Relaxed structures from a DFT study of the reaction N-H* + HfCl4 → N-HfCl3* + HCl (first ligand exchange) on β-Si3N4(10-10) with 4.5 NH2 and 4.5 NH per nm²

They can include metastable forms and reference structures, such as a clean host or a free molecule. Learned potentials proposed many of the starting structures, and made any amorphous part.

A slab (Cl3H29HfN54Si36), relaxed in r2SCAN+rVV10 with the first 48 atoms held:
123
Lattice="11.5584 0 0 -1.5723 11.451 0 0 0 25" pbc="T T F"
H 10.956 0.417 6
H 8.768 2.326 6
H 6.58 4.234 6
H 4.391 6.142 6
H 2.203 8.051 6
H 0.014 9.96 6
H 4.838 0.961 7.159
H 2.649 2.87 7.159
H 0.461 4.778 7.159
H 9.831 6.686 7.159
H 7.642 8.595 7.159
H 5.454 10.504 7.159
Si 10.872 0.317 7.477
Si 8.683 2.225 7.477
Si 6.495 4.134 7.477
Si 4.306 6.042 7.477
Si 2.118 7.951 7.477
Si -0.071 9.859 7.477
N 5.232 0.477 7.956
N 9.247 0.663 7.975
N 3.044 2.386 7.956
N 7.058 2.571 7.975
N 0.855 4.294 7.956
N 4.87 4.48 7.975
N 10.225 6.203 7.956
N 2.681 6.388 7.975
N 8.037 8.111 7.956
N 0.493 8.297 7.975
N 5.848 10.02 7.956
N 9.863 10.205 7.975
N 0.355 1.511 8.179
N 9.725 3.42 8.179
N 7.536 5.328 8.179
N 5.348 7.237 8.179
N 3.159 9.145 8.179
N 0.971 11.054 8.179
Si 1.998 1.186 8.629
Si -0.19 3.095 8.629
Si 9.18 5.004 8.629
Si 6.991 6.912 8.629
Si 4.802 8.82 8.629
Si 2.614 10.729 8.629
Si 6.138 1.516 8.997
Si 3.95 3.425 8.997
Si 1.761 5.333 8.997
Si -0.427 7.242 8.997
Si 8.943 9.15 8.997
Si 6.754 11.059 8.997
N 7.251 0.594 9.938
N 5.065 2.512 9.948
N 2.885 4.423 9.949
N 0.688 6.323 9.942
N 10.061 8.233 9.946
N 7.871 10.139 9.944
N 2.114 1.282 10.357
N -0.071 3.193 10.361
N 9.3 5.101 10.359
N 7.103 7.003 10.357
N 4.899 8.902 10.358
N 2.727 10.811 10.359
Si 3.246 0.374 11.31
Si 1.059 2.284 11.317
Si 10.427 4.191 11.318
Si 8.248 6.106 11.312
Si 6.058 8.017 11.305
Si 3.875 9.931 11.312
Si 7.397 0.747 11.653
Si 5.201 2.647 11.674
Si 3.024 4.557 11.672
Si 0.819 6.478 11.659
Si 10.2 8.395 11.67
Si 8.009 10.289 11.67
N 9.032 0.424 12.127
N 6.848 2.324 12.112
N 2.47 6.153 12.116
N 0.295 8.068 12.119
N 9.651 9.976 12.143
N 4.666 4.235 12.178
N 4.155 1.447 12.288
N 1.98 3.357 12.294
N -0.205 5.265 12.277
N 9.167 7.179 12.275
N 6.971 9.08 12.272
N 4.789 10.998 12.274
N 0.168 1.269 12.409
N 9.538 3.176 12.422
N 7.36 5.079 12.4
N 5.157 6.993 12.392
N 0.78 10.801 12.38
N 3.005 8.926 12.465
Si 7.884 3.489 12.848
Si 3.525 7.316 12.801
Si 10.085 1.581 12.859
Si 5.724 5.426 12.865
Si 1.326 9.237 12.871
Si -0.844 11.136 12.87
H 4.315 1.131 13.238
H 2.221 2.987 13.203
H -0.176 5.067 13.265
H 9.013 7.14 13.272
H 6.761 9.071 13.263
H 4.839 10.805 13.266
N 9.974 1.245 14.547
N 7.573 3.258 14.529
N 5.556 5.438 14.596
N 3.353 7.145 14.584
N 1.37 9.057 14.57
N -0.848 10.861 14.573
H 7.19 2.372 14.822
H 2.467 6.687 14.778
H 9.065 1.017 14.919
H 4.104 6.496 14.892
H 5.851 4.561 15.014
H 6.123 6.172 15.013
H 0.482 9.273 15.02
H 9.821 11.091 15.003
H -0.108 11.344 15.07
H 10.47 1.839 15.197
H 8.191 3.632 15.234
Cl 5.591 9.117 15.302
Cl 4.831 0.165 15.473
Hf 3.14 9.188 15.514
Cl 2.622 8.623 17.704

A slab (Cl3H29HfN54Si36), relaxed in r2SCAN+rVV10 with the first 48 atoms held:
123
Lattice="11.5584 0 0 -1.5723 11.451 0 0 0 25" pbc="T T F"
H 10.956 0.417 6
H 8.768 2.326 6
H 6.58 4.234 6
H 4.391 6.142 6
H 2.203 8.051 6
H 0.014 9.96 6
H 4.838 0.961 7.159
H 2.649 2.87 7.159
H 0.461 4.778 7.159
H 9.831 6.686 7.159
H 7.642 8.595 7.159
H 5.454 10.504 7.159
Si 10.872 0.317 7.477
Si 8.683 2.225 7.477
Si 6.495 4.134 7.477
Si 4.306 6.042 7.477
Si 2.118 7.951 7.477
Si -0.071 9.859 7.477
N 5.232 0.477 7.956
N 9.247 0.663 7.975
N 3.044 2.386 7.956
N 7.058 2.571 7.975
N 0.855 4.294 7.956
N 4.87 4.48 7.975
N 10.225 6.203 7.956
N 2.681 6.388 7.975
N 8.037 8.111 7.956
N 0.493 8.297 7.975
N 5.848 10.02 7.956
N 9.863 10.205 7.975
N 0.355 1.511 8.179
N 9.725 3.42 8.179
N 7.536 5.328 8.179
N 5.348 7.237 8.179
N 3.159 9.145 8.179
N 0.971 11.054 8.179
Si 1.998 1.186 8.629
Si -0.19 3.095 8.629
Si 9.18 5.004 8.629
Si 6.991 6.912 8.629
Si 4.802 8.82 8.629
Si 2.614 10.729 8.629
Si 6.138 1.516 8.997
Si 3.95 3.425 8.997
Si 1.761 5.333 8.997
Si -0.427 7.242 8.997
Si 8.943 9.15 8.997
Si 6.754 11.059 8.997
N 7.256 0.601 9.943
N 5.066 2.508 9.946
N 2.878 4.416 9.947
N 0.688 6.316 9.943
N 10.053 8.231 9.942
N 7.874 10.145 9.949
N 2.121 1.291 10.357
N -0.075 3.199 10.357
N 9.281 5.088 10.358
N 7.096 6.997 10.358
N 4.91 8.909 10.361
N 2.74 10.827 10.356
Si 3.258 0.385 11.301
Si 1.064 2.302 11.303
Si 10.423 4.197 11.315
Si 8.227 6.092 11.314
Si 6.038 7.998 11.314
Si 3.852 9.91 11.317
Si 7.385 0.734 11.664
Si 5.207 2.653 11.67
Si 3.027 4.565 11.673
Si 0.83 6.465 11.667
Si 10.198 8.359 11.66
Si 7.998 10.268 11.675
N 9.025 0.4 12.144
N 6.849 2.312 12.139
N 4.67 4.232 12.138
N 2.475 6.142 12.143
N 0.287 8.055 12.089
N 9.65 9.949 12.16
N 4.169 1.441 12.296
N 1.987 3.353 12.281
N -0.219 5.267 12.278
N 9.142 7.171 12.28
N 6.949 9.073 12.292
N 4.769 10.983 12.3
N 0.149 1.268 12.371
N 9.527 3.172 12.407
N 7.337 5.08 12.411
N 5.14 6.993 12.403
N 2.95 8.906 12.413
N 0.774 10.803 12.358
Si 10.064 1.59 12.835
Si -0.847 11.151 12.774
Si 7.875 3.504 12.858
Si 5.688 5.425 12.878
Si 3.497 7.332 12.869
Si 1.305 9.232 12.865
H 4.46 1.033 13.174
H 2.097 3.09 13.249
H 7.164 8.753 13.228
H 5.081 10.563 13.165
H -0.3 5.189 13.283
H 9.214 6.946 13.265
N 9.972 1.319 14.548
N 7.611 3.365 14.559
N 5.425 5.333 14.58
N 3.237 7.268 14.578
N 1.013 9.095 14.554
N -0.852 11.051 14.574
H 1.552 0.102 14.885
H 11.452 0.146 14.875
H 9.259 0.696 14.899
H 1.608 8.31 14.875
H 7.644 2.438 14.955
H 5.802 4.478 14.975
H 3.464 6.365 14.982
H 5.808 6.113 15.101
H 3.742 7.974 15.102
H 10.109 2.095 15.18
H 8.115 4.007 15.159
Cl 8.426 9.226 15.414
Cl -0.858 6.654 15.579
Hf -0.697 9.058 15.624
Cl -0.103 9.698 17.781
